Relaxed crystal structures

CrI3 (C2/m), relaxed in r2SCAN+rVV10:
{"group": "C2/m", "cell": {"a": 6.893, "b": 11.934, "c": 7.019, "beta": 108.32}, "sites": [["Cr", "4g", 0, 0.1666, 0], ["I", "4i", 0.2226, 0, 0.2371], ["I", "8j", 0.2496, 0.1758, 0.7663]]}

MnCrOCl5 (P1), relaxed in r2SCAN+rVV10:
{"group": "P1", "cell": {"a": 5.895, "b": 5.701, "c": 6.514, "alpha": 65.23, "beta": 114.66, "gamma": 121.33}, "sites": [["Cr", "1a", 0.015, 0.03, 0], ["Mn", "1a", 0.3234, 0.6467, 0.0021], ["O", "1a", 0.3098, 0.3071, 0.1472], ["Cl", "1a", 0.7289, 0.8976, 0.2352], ["Cl", "1a", 0.1011, 0.6239, 0.2332], ["Cl", "1a", 0.9292, 0.4271, 0.7491], ["Cl", "1a", 0.5851, 0.7537, 0.7698], ["Cl", "1a", 0.2535, 0.0716, 0.7677]]}

CrAt3 (R-3), relaxed in HSE06+D3:
{"group": "R-3", "cell": {"a": 6.978, "c": 19.617}, "sites": [["Cr", "6c", 0, 0, 0.3343], ["At", "18f", 0.3252, 0.3363, 0.4156]]}

CrAt3 (P63/mcm), relaxed in r2SCAN+rVV10:
{"group": "P6_3/mcm", "cell": {"a": 7.209, "c": 6.753}, "sites": [["Cr", "2b", 0, 0, 0], ["At", "6g", 0.3149, 0, 0.25]]}

CrAt3 (P-31c), relaxed in r2SCAN+rVV10:
{"group": "P-31c", "cell": {"a": 7.113, "c": 13.565}, "sites": [["Cr", "2a", 0, 0, 0.25], ["Cr", "2c", "1/3", "2/3", 0.25], ["At", "12i", 0.3175, 0.3339, 0.3701]]}
